Relaxed structures: amorphous Hf78Nb17Al5 oxide

A learned potential made each cell by melting and quenching, and DFT then relaxed it at 0 K.

A cell of the glass, with its volume free (Al2Hf25Nb6O68), relaxed in r2SCAN+rVV10:
101
Lattice="10.8984 0 0 0 10.8984 0 0 0 10.8984" pbc="T T T"
Hf 5.5 3.236 0.237
O 2 5.64 0.232
O 6.378 7.421 0.237
O 9.106 8.446 0.517
O 3.321 3.06 0.622
O 5.032 5.27 0.553
Nb 0.088 8.319 0.736
O 0.303 3.427 0.936
O 7.145 10.79 1.039
O 3.264 0.498 1.244
Hf 0.147 1.242 1.173
O 7.289 3.042 1.209
Hf 9.217 3.787 1.206
Hf 5.012 10.474 1.296
O 10.854 10.152 1.641
O 9.819 5.764 1.728
O 5.277 1.866 1.937
O 4.242 8.659 1.905
Hf 5.429 6.705 2.035
O 9.316 1.853 2.374
Hf 7.186 1.381 2.524
O 0.808 7.818 2.469
Hf 3.413 2.219 2.632
O 1.404 1.778 2.778
O 6.361 5.321 3.089
O 5.933 10.634 3.171
O 3.756 6.429 3.262
O 1.288 4.909 3.359
Nb 10.516 5.657 3.424
O 6.452 7.923 3.376
Hf 2.884 8.263 3.387
O 8.602 9.473 3.368
O 9.491 4.003 3.527
Hf 10.559 9.282 3.729
O 3.921 3.802 3.8
O 1.677 9.827 4.048
O 6.524 2.581 4.232
Nb 6.99 9.407 4.227
O 10.497 0.384 4.276
O 3.515 1.029 4.284
O 10.035 7.309 4.299
O 8.102 0.852 4.375
Nb 9.592 2.165 4.386
Hf 1.519 0.871 4.681
Hf 5.81 4.361 4.69
Hf 2.76 5.27 4.746
O 4.205 8.875 4.71
O 1.878 7.151 4.986
O 0.386 2.521 5.326
O 10.838 5.408 5.707
O 6.04 10.798 5.738
O 8.701 2.881 5.873
O 10.587 9.102 5.917
Hf 4.099 10.41 5.85
O 4.391 5.207 5.96
O 7.643 8.621 5.967
Hf 7.119 1.515 6.117
O 7.112 5.419 6.161
Nb 0.264 7.278 6.208
O 2.208 4.1 6.479
O 2.272 0.462 6.551
O 5.725 3.091 6.678
O 8.616 0.297 6.924
Hf 0.217 3.822 6.996
Nb 7.092 7.171 7.129
O 9.524 7.225 7.462
O 4.333 9.572 7.532
Hf 3.909 3.964 7.643
Hf 9.177 9.452 7.601
O 5.398 7.068 7.657
O 1.363 7.312 7.673
Hf 7.284 4.1 7.801
O 9.301 4.397 7.758
O 0.038 2.121 8.083
O 7.569 2.175 8.248
Hf 1.508 0.695 8.409
O 10.828 10.425 8.414
O 7.569 8.47 8.579
O 2.806 2.626 8.812
O 7.437 5.98 8.757
Hf 9.228 1.294 8.894
O 0.638 4.814 8.875
O 3.449 5.406 8.898
O 5.662 4.188 9.134
Hf 9.586 5.828 9.156
Al 4.149 9.443 9.223
O 8.606 10.418 9.451
O 3.015 10.774 9.453
Hf 2.017 6.876 9.587
Hf 5.358 6.306 9.697
O 3.864 7.76 9.727
O 10.831 7.025 10.13
O 5.022 1.587 10.242
O 5.445 9.779 10.345
O 8.752 4.583 10.394
Al 3.273 1.356 10.496
O 1.379 1.467 10.484
Hf 1.687 3.856 10.452
Hf 7.461 9.237 10.594
O 1.592 8.698 10.654
O 9.551 1.829 10.769

A cell of the glass, with its volume free (Al2Hf25Nb6O68), relaxed in r2SCAN+rVV10:
101
Lattice="10.6911 0 0 0 10.6911 0 0 0 10.6911" pbc="T T T"
O 8.558 3.442 0.011
Hf 1.517 7.774 0.212
Hf 7.249 7.622 0.272
O 2.788 3.212 0.497
O 3.392 8.586 0.584
Hf 9.562 10.537 0.742
O 2.532 5.933 0.912
O 1.909 0.525 1.093
O 8.92 6.669 1.171
O 8.302 9.049 1.229
O 0.149 4.515 1.3
O 4.618 1.515 1.483
Hf 4.472 5.659 1.629
O 5.866 7.135 1.63
Hf 7.523 3.102 1.749
Hf 3.782 10.352 1.727
O 8.526 1.261 1.994
O 0.665 7.649 2
O 5.912 4.252 2.174
O 10.243 10.169 2.668
Hf 9.316 8.048 2.807
O 5.29 9.645 2.779
Hf 1.129 0.754 2.936
O 8.722 4.247 2.963
O 3.617 4.339 2.967
O 2.381 9.521 3.144
O 6.571 1.943 3.211
Hf 4.619 2.6 3.198
Hf 0.118 4.425 3.445
O 3.903 6.943 3.377
O 3.206 1.024 3.485
O 0.602 2.584 3.483
O 7.727 6.948 3.537
Hf 5.856 7.968 3.623
Nb 7.898 0.519 3.754
Hf 1.685 7.601 3.766
O 7.856 9.372 3.768
O 1.739 5.57 4.183
O 10.478 7.623 4.365
Hf 7.972 5.264 4.701
Al 2.75 10.309 4.815
Hf 3.762 5.229 4.876
O 1.099 0.293 4.978
O 9.064 1.317 5.018
O 5.716 6.095 4.978
O 4.234 3.165 5.076
O 9.918 4.76 5.247
O 6.653 0.546 5.256
O 7.067 3.69 5.349
O 2.341 8.649 5.448
O 5.445 8.843 5.5
O 3.66 0.422 6.07
Hf 0.096 1.424 6.276
O 7.982 6.54 6.312
Al 5.339 10.617 6.284
Hf 7.436 2.152 6.453
O 1.436 2.879 6.516
O 3.811 6.885 6.719
Hf 5.978 7.261 6.724
O 3.415 4.557 6.79
O 1.016 6.232 6.898
Hf 3.676 2.5 6.994
O 5.55 1.715 7.089
O 9.553 2.868 7.114
Hf 1.906 7.941 7.246
O 7.557 8.699 7.172
O 10.596 8.56 7.327
Hf 0.344 4.465 7.365
Nb 9.133 7.496 7.586
O 8.195 0.599 7.67
O 5.853 5.291 7.732
O 5.525 10.03 7.985
O 0.17 0.804 8.151
O 7.513 3.097 8.341
O 9.429 5.776 8.346
Nb 3.933 5.64 8.39
O 2.423 9.57 8.479
O 2.758 1.761 8.747
O 4.591 3.486 8.716
O 5.36 7.429 8.665
Nb 7.33 9.918 8.719
O 2.197 4.728 8.867
Hf 9.314 2.074 9.119
O 2.845 7.243 9.078
O 10.689 3.779 9.345
Nb 6.424 4.243 9.309
O 8.508 8.294 9.309
Hf 4.226 8.955 9.409
Hf 1.562 0.379 9.657
O 8.194 0.468 10.049
O 7.395 5.749 10.045
O 0.478 6.305 10.118
O 3.927 0.119 10.262
Hf 4.212 2.124 10.282
O 4.746 5.381 10.269
O 6.218 9.277 10.258
Hf 9.428 5.299 10.463
O 0.388 9.411 10.46
O 10.588 1.385 10.574
O 6.098 2.885 10.652
Nb 1.601 4.528 10.688

A cell of the glass, with its volume free (AlHf26Nb5O66), relaxed in r2SCAN+rVV10:
98
Lattice="10.4353 0 0 0 10.4353 0 0 0 10.4353" pbc="T T T"
Hf 7.243 8.281 0.115
O 7.919 1.534 0.386
Hf 0.491 3.853 0.395
O 2.048 2.424 0.84
O 6.52 4.078 0.911
Hf 4.866 5.47 0.896
O 6.172 9.856 1.028
O 3.443 9.254 1.158
O 10.19 0.576 1.28
Hf 8.129 5.414 1.293
O 6.471 6.773 1.323
O 0.857 8.244 1.352
Hf 1.707 0.356 1.52
O 3.347 6.447 1.586
O 8.481 9.085 1.607
O 9.583 4.095 2.095
O 1.531 4.544 2.219
Hf 7.878 0.603 2.268
O 5.902 1.585 2.321
Nb 4.895 10.254 2.324
O 3.472 1.084 2.475
O 4.432 4.083 2.511
O 9.339 6.543 2.459
Hf 2.559 7.787 2.677
Hf 2.674 2.994 2.851
Hf 9.832 8.522 3.031
O 7.212 4.934 3.216
O 1.193 1.715 3.271
O 1.296 9.558 3.271
Nb 0.093 5.239 3.39
O 7.928 2.321 3.516
Hf 6.044 3.257 3.514
O 6.51 10.038 3.511
O 4.077 8.961 3.59
O 0.859 7.033 3.708
O 9.195 0.072 3.789
O 8.182 7.827 4.38
O 3.392 6.65 4.474
Hf 0.769 0.406 4.805
O 3.447 2.957 4.822
O 1.429 4.775 4.872
Hf 7.343 6.024 4.887
O 9.379 5.478 4.968
O 5.625 4.601 5.12
Hf 6.78 9.048 5.188
Hf 8.31 1.722 5.364
O 5.934 2.138 5.43
Hf 3.499 4.988 5.525
O 5.718 7.365 5.454
O 2.623 10.417 5.511
O 10.276 2.065 5.632
Hf 3.479 8.478 5.626
O 10.207 9.346 5.73
O 5.145 10.071 6.049
O 1.725 7.795 6.143
Hf 3.937 1.382 6.224
O 7.732 0.06 6.341
Hf 0.54 6.215 6.252
O 7.963 3.312 6.445
O 7.229 5.664 6.894
Nb 6.142 3.695 6.961
O 4.697 5.292 7.232
O 2.266 5.511 7.207
O 7.157 8.42 7.219
O 2.163 1.887 7.349
Hf 9.246 9.184 7.426
O 10.136 4.611 7.488
O 9.629 7.133 7.506
O 4.01 8.175 7.51
Hf 0.336 2.653 7.609
O 4.466 2.864 7.563
O 9.811 0.775 7.794
Hf 5.662 6.986 7.799
Hf 6.186 10.247 7.969
O 4.161 0.38 8.247
O 6.723 1.726 8.283
Hf 8.611 5.625 8.521
O 6.757 4.116 8.769
O 1.731 3.739 9.002
Nb 2.641 5.64 9.088
O 10.324 9.118 9.25
O 7.896 9.822 9.177
Hf 3.116 2.168 9.297
O 6.968 6.635 9.266
O 2.033 7.631 9.27
O 5.551 8.821 9.327
Hf 3.466 9.073 9.399
O 10.292 2.352 9.588
O 4.321 6.611 9.57
Hf 9.535 0.502 9.822
O 2.248 0.302 9.907
Nb 6.555 2.61 10.039
O 3.776 4.287 10.041
O 8.985 4.443 10.137
O 0.977 5.753 10.194
Al 0.389 7.622 10.18
O 4.898 1.916 10.294
O 9.059 7.007 10.299

A cell of the glass, with its volume free (Al2Hf25Nb6O68), relaxed in r2SCAN+rVV10:
101
Lattice="10.847 0 0 0 10.847 0 0 0 10.847" pbc="T T T"
O 0.541 5.506 0.112
O 2.278 3.537 0.24
O 5.502 3.831 0.298
Nb 7.316 4.415 0.273
O 5.436 7.715 0.317
Hf 3.452 8.007 0.401
O 4.17 10.004 0.678
O 3.326 5.932 0.8
Hf 9.746 9.578 1.031
O 8.704 0.533 1.24
O 7.902 2.881 1.155
Hf 1.512 1.625 1.272
O 8.049 8.776 1.581
O 6.194 0.916 1.657
O 0.509 10.793 1.656
Hf 1.756 5.044 1.81
Hf 6.75 7.417 1.873
O 6.861 5.234 2.005
O 2.364 8.363 1.953
O 3.105 1.001 2.244
O 0.69 3.289 2.198
Hf 4.716 10.672 2.539
O 10.532 8.608 2.718
O 5.345 8.662 2.84
Hf 7.869 1.476 2.933
O 0.317 5.677 2.992
Hf 1.436 9.673 3.129
O 3.013 4.362 3.267
Al 10.426 3.95 3.53
O 9.531 2.411 3.585
O 7.741 7.027 3.587
Hf 9.749 7.039 3.759
O 9.042 4.999 3.947
O 6.814 2.997 4.039
O 8.898 0.167 4.095
Hf 7.058 5.064 4.078
O 5.203 6.102 4.05
O 3.475 9.909 4.078
O 6.232 0.401 4.159
O 1.143 0.615 4.285
O 2.842 6.945 4.498
Hf 4.584 8.127 4.72
Nb 3.547 5.279 4.766
O 1.227 9.113 5.063
Hf 10.444 1.427 5.23
O 0.122 3.546 5.218
O 9.094 8.388 5.315
O 10.801 6.712 5.428
Hf 7.682 10.042 5.384
O 6.406 8.447 5.491
Hf 5.896 2.014 5.566
O 3.945 1.413 5.747
O 4.722 3.883 5.814
Hf 2.517 10.658 5.911
O 6.992 5.714 6.01
O 2.288 4.526 6.194
O 3.741 9.044 6.432
O 9.842 10.596 6.433
Hf 0.33 5.127 6.479
Hf 0.021 8.651 6.547
O 7.164 0.791 6.553
O 1.323 1.453 6.622
O 4.287 6.435 6.596
Hf 7.927 7.392 6.827
Hf 2.992 2.785 7.027
O 6.809 3.277 6.997
O 9.21 4.841 7.095
O 9.515 2.107 7.35
O 1.4 7.199 7.412
O 7.822 9.339 7.391
Hf 5.619 5.073 7.452
O 1.408 9.874 7.586
O 9.727 7.471 7.905
Hf 3.296 7.699 7.855
Hf 8.608 0.184 8.146
O 3.269 0.798 8.084
Nb 8.394 3.495 8.057
O 6.556 7.004 8.159
O 4.158 3.713 8.399
O 0.509 5.101 8.503
O 1.517 2.894 8.584
Hf 1.033 0.817 8.699
O 6.881 4.547 9.113
O 4.22 9.058 9.14
O 4.538 6.138 9.226
O 10.223 10.706 9.229
O 7.888 1.872 9.293
Hf 0.315 7.005 9.388
O 2.183 7.657 9.739
Nb 3.996 10.846 9.703
Al 6.147 6.914 9.803
O 9.268 4.074 9.851
O 7.624 10.237 9.944
O 5.401 1.114 9.982
Nb 0.384 3.813 9.959
Hf 3.922 4.467 10.286
O 2.242 0.558 10.375
O 0.161 2.019 10.483
O 10.327 8.226 10.625
Nb 7.254 0.928 10.82
O 7.507 6.397 10.835

A cell of the glass, with its volume free (Al2Hf26Nb6O70), relaxed in r2SCAN+rVV10:
104
Lattice="10.8044 0 0 0 10.8044 0 0 0 10.8044" pbc="T T T"
Hf 9.694 2.506 0.331
O 9.451 4.625 0.364
Al 0.575 10.801 0.402
Hf 7.262 4.517 0.508
O 2.412 7.02 0.465
O 9.923 9.584 0.491
O 5.892 2.629 0.724
Hf 3.811 1.74 0.796
Hf 4.411 6.649 1.001
O 2.016 0.904 1.111
O 3.283 3.812 1.081
Hf 0.672 7.807 1.131
O 5.639 5.184 1.288
Hf 5.649 9.61 1.308
O 7.34 10.665 1.734
O 10.401 0.844 1.805
O 8.205 3.164 1.83
O 0.134 3.306 1.957
O 8.646 8.109 2.021
O 4.982 0.612 2.078
O 5.88 7.688 2.098
O 0.193 6.176 2.318
Hf 6.761 1.784 2.427
O 8.092 5.63 2.416
Nb 9.839 4.808 2.541
Hf 9.136 10.105 2.601
O 4.009 9.244 2.75
O 0.27 8.999 2.753
O 3.259 2.054 2.866
O 3.731 6.111 2.923
Hf 1.167 1.883 3.004
Hf 3.772 4.062 3.251
O 8.4 1.304 3.515
O 5.595 3.128 3.458
Hf 7.474 7.297 3.529
Hf 3.888 0.273 3.797
O 7.629 9.285 3.957
O 1.852 0.15 4.054
O 1.943 3.577 4.099
Hf 4.018 7.74 4.146
O 10.036 4.603 4.432
O 5.899 0.726 4.454
O 2.115 7.84 4.589
O 9.878 10.414 4.608
Hf 0.758 9.343 4.661
O 0.03 1.989 4.779
O 5.913 7.674 4.856
O 8.569 6.56 5.147
Nb 9.13 1.415 5.202
O 4.171 4.077 5.315
O 4.136 9.626 5.273
Hf 5.555 2.55 5.526
O 7.555 3.065 5.499
Hf 6.317 9.692 5.488
O 3.738 1.495 5.61
O 1.465 5.635 5.713
O 10.729 7.699 5.764
Nb 10.184 5.825 5.916
Hf 2.188 3.551 6.124
O 7.895 0.12 6.158
O 3.752 6.848 6.23
O 1.771 9.351 6.602
Nb 1.789 7.305 6.71
O 7.469 8.655 6.85
O 9.161 2.164 7.031
O 0.4 3.835 7.049
Hf 3.195 10.76 6.982
O 5.247 10.494 7.244
O 1.953 1.693 7.342
O 6.228 5.372 7.307
O 6.119 2.39 7.545
Hf 7.818 3.587 7.534
O 8.916 5.413 7.517
O 10.271 0.04 7.662
O 3.268 4.516 7.775
Nb 4.49 6.047 7.801
O 0.379 6.475 7.813
Nb 8.591 10.081 7.786
Hf 7.502 6.941 7.963
Hf 0.091 2.023 8.114
O 5.59 7.628 8.326
O 2.758 7.345 8.443
O 8.897 8.404 8.727
O 7.232 0.023 8.797
O 3.369 9.846 8.798
Hf 5.42 9.572 9.046
O 9.545 3.347 9.09
Hf 10.353 5.264 9.31
O 6.956 3.808 9.423
Hf 6.292 1.843 9.626
O 3.962 2.429 9.668
O 1.124 4.204 9.786
O 4.376 5.732 9.797
Hf 3.073 4.176 9.884
O 7.742 6.338 9.931
Al 2.773 8.467 9.898
O 0.182 1.3 10.023
O 5.136 0.261 10.477
O 8.07 1.646 10.513
O 10.37 6.962 10.513
O 6.828 8.956 10.517
O 4.398 8.496 10.725
Hf 8.595 8.09 10.79
O 1.514 9.337 10.752
